Relaxed surfaces of CdSnO3 (R-3)

Miller indices refer to the conventional cell with roughly a = 5.5 Å, c = 14.9 Å. A slab's termination, or an adsorbate's site, needn't be the most stable one. Unless it was free, the lattice is the bulk crystal's, which may come from another functional.

A (0001) slab (6 Cd, 18 O and 6 Sn atoms), relaxed in r2SCAN+rVV10:
30
Lattice="5.4655 0 0 -2.7327 4.7333 0 0 0 28.3266" pbc="T T F"
Cd 0 0 7.673
O 2.074 0.045 8.01
O 4.389 1.774 8.01
O 1.735 2.914 8.01
Sn 0 3.156 9.035
Sn 2.733 1.578 9.246
O 0.959 1.791 10.306
O -1.661 3.007 10.306
O 0.702 4.668 10.306
Cd 0 0 11.21
Cd 0 3.156 12.149
O 1.626 0.139 13.02
O 4.532 1.338 13.02
O 2.04 3.256 13.02
Sn 2.733 1.578 13.963
Sn 0 0 14.364
O 3.666 0.239 15.306
O 1.107 1.439 15.306
O 3.425 3.055 15.306
Cd 0 3.156 16.177
Cd 2.733 1.578 17.117
O -0.702 1.643 18.02
O 1.661 3.304 18.02
O -0.959 4.52 18.02
Sn 0 0 19.08
Sn 0 3.156 19.291
O 0.659 1.532 20.317
O -1.735 3.397 20.317
O 1.076 4.537 20.317
Cd 2.733 1.578 20.654

A (0001) slab (10 Cd, 30 O and 10 Sn atoms), relaxed in r2SCAN+rVV10 with the first 20 atoms held:
50
Lattice="5.4655 0 0 -2.7327 4.7333 0 0 0 38.2754" pbc="T T F"
Sn 0 0 14.354
O 3.673 0.245 15.311
O 1.108 1.43 15.311
O 3.417 3.059 15.311
Cd 0 3.156 16.162
Cd 2.733 1.578 17.139
O -0.684 1.675 17.99
O 1.625 3.303 17.99
O -0.94 4.489 17.99
Sn 0 0 18.947
Sn 0 3.156 19.328
O 0.684 1.481 20.286
O -1.792 3.4 20.286
O 1.108 4.585 20.286
Cd 2.733 1.578 21.137
Cd 0 0 22.113
O 2.048 0.097 22.964
O 4.357 1.726 22.964
O 1.792 2.911 22.964
Sn 0 3.156 23.922
Cd 0 0 7.668
O 2.074 0.045 8.006
O 4.389 1.774 8.006
O 1.735 2.914 8.006
Sn 0 3.156 9.031
Sn 2.733 1.578 9.242
O 0.959 1.791 10.302
O -1.661 3.007 10.302
O 0.702 4.668 10.302
Cd 0 0 11.204
Cd 0 3.156 12.146
O 1.628 0.141 13.017
O 4.529 1.339 13.017
O 2.041 3.253 13.017
Sn 2.733 1.578 13.97
Sn 2.733 1.578 24.306
O 0.936 1.816 25.259
O -1.628 3.014 25.259
O 0.692 4.636 25.259
Cd 0 0 26.13
Cd 0 3.156 27.071
O 1.661 0.149 27.973
O 4.506 1.364 27.973
O 2.031 3.22 27.973
Sn 2.733 1.578 29.033
Sn 0 0 29.244
O 3.731 0.241 30.269
O 1.076 1.382 30.269
O 3.391 3.11 30.269
Cd 0 3.156 30.607
